Relaxed structures from a DFT study of one Li atom on free-standing monolayer h-BN with a four-atom hole (one N and its three neighbours) whose 6 rim atoms are replaced by O

They can include metastable forms and reference structures, such as a clean host or a free molecule. Learned potentials proposed many of the starting structures, and made any amorphous part.

A slab (B33LiN29O6, net moment 1 μB), relaxed in r2SCAN+rVV10:
69
Lattice="14.9964 0 0 -7.4982 12.9873 0 0 0 14" pbc="T T F"
Li 0.599 0.347 0.047
B 3.713 0.671 0.022
B 6.234 0.716 0.021
B 8.743 0.716 0.019
B 11.272 0.664 0.018
N 3.67 2.119 0.021
N 11.304 2.121 0.016
O -1.199 2.247 0.019
O 1.174 2.239 0.021
N 6.222 2.157 0.019
N 8.753 2.157 0.017
B 2.437 2.881 0.02
B 4.955 2.862 0.019
B 7.489 2.879 0.017
B 10.023 2.86 0.017
B 12.542 2.876 0.017
B -0.024 2.955 0.019
N 2.477 4.317 0.018
N 4.978 4.311 0.017
N 7.488 4.324 0.016
N 9.997 4.311 0.016
N 12.496 4.319 0.016
N -0.01 4.366 0.017
B 3.737 5.041 0.017
B 6.237 5.047 0.016
B 8.739 5.046 0.016
B 11.239 5.041 0.017
B -1.267 5.067 0.017
B 1.244 5.068 0.018
N -1.262 6.498 0.019
N 1.242 6.498 0.018
N 3.741 6.486 0.017
N 6.244 6.503 0.015
N 8.732 6.503 0.016
N 11.234 6.487 0.018
B -2.512 7.208 0.019
B -0.01 7.215 0.019
B 2.492 7.211 0.018
B 4.991 7.215 0.016
B 9.984 7.214 0.017
B 7.488 7.252 0.016
N -2.503 8.646 0.02
N 2.484 8.648 0.019
N -0.01 8.653 0.021
N 4.987 8.662 0.016
N 7.488 8.73 0.016
N 9.988 8.664 0.018
B -3.744 9.357 0.02
B -1.256 9.372 0.021
B 1.237 9.373 0.021
B 3.726 9.364 0.018
B 6.21 9.431 0.017
B 8.761 9.424 0.018
O -6.153 10.826 0.021
N -3.723 10.796 0.021
N -1.251 10.815 0.022
N 1.232 10.815 0.021
N 3.711 10.801 0.019
O 6.138 10.821 0.017
B -4.952 11.49 0.021
B -2.488 11.532 0.022
B -0.008 11.541 0.021
B 2.474 11.533 0.02
B 4.947 11.515 0.018
O -4.973 12.886 0.023
O 4.942 12.893 0.018
N -2.521 12.975 0.022
N -0.012 12.985 0.021
N 2.496 12.976 0.019

A slab (B33LiN29O6, net moment 1 μB), relaxed in r2SCAN+rVV10:
69
Lattice="14.9964 0 0 -7.4982 12.9873 0 0 0 14" pbc="T T F"
N 7.497 0.004 6.998
B 3.716 0.677 7
B 6.242 0.723 6.998
B 8.752 0.723 6.998
B 11.278 0.677 7
N 3.681 2.127 7
N 11.313 2.127 6.998
O -1.197 2.249 6.998
O 1.195 2.249 7.001
N 6.232 2.163 6.998
N 8.762 2.163 6.997
B -0.001 2.934 7
B 2.435 2.882 7.001
B 4.961 2.866 6.999
B 7.497 2.884 6.997
B 10.033 2.866 6.997
B 12.559 2.882 6.998
N -2.491 4.326 6.997
N 2.489 4.326 7.002
N 4.988 4.318 6.999
N 7.497 4.33 6.996
N 10.006 4.318 6.995
N -0.001 4.361 7.001
B 3.745 5.046 7.001
B 11.249 5.046 6.996
B -1.253 5.067 6.999
B 1.251 5.067 7.003
B 6.245 5.051 6.998
B 8.749 5.051 6.996
N -1.252 6.501 6.998
N 1.25 6.501 7.003
N 3.751 6.494 7.002
N 6.253 6.51 6.999
N 8.741 6.51 6.996
N 11.243 6.494 6.995
B -2.502 7.213 6.996
B -0.001 7.218 7
B 2.499 7.213 7.003
B 5 7.22 7.001
B 9.994 7.22 6.996
B 7.497 7.254 6.998
N -5 8.672 6.997
N -2.494 8.652 6.995
N -0.001 8.658 6.999
N 2.491 8.652 7.003
N 4.997 8.672 7.002
N 7.497 8.739 6.999
B -3.733 9.365 6.997
B -1.246 9.378 6.996
B 1.244 9.378 7.001
B 3.731 9.365 7.003
B 6.221 9.426 7.001
B 8.773 9.426 6.999
O -6.149 10.84 7
N -3.714 10.802 6.998
N -1.242 10.821 6.996
N 1.239 10.821 7
N 3.711 10.802 7.004
O 6.146 10.84 7.002
B -4.929 11.52 7
B -2.478 11.54 6.998
B -0.001 11.548 6.998
B 2.475 11.54 7.002
B 4.927 11.52 7.003
Li 7.497 12.279 7.005
O -4.956 12.892 7.001
O 4.953 12.892 7.002
N -2.51 12.982 6.999
N 2.507 12.982 7
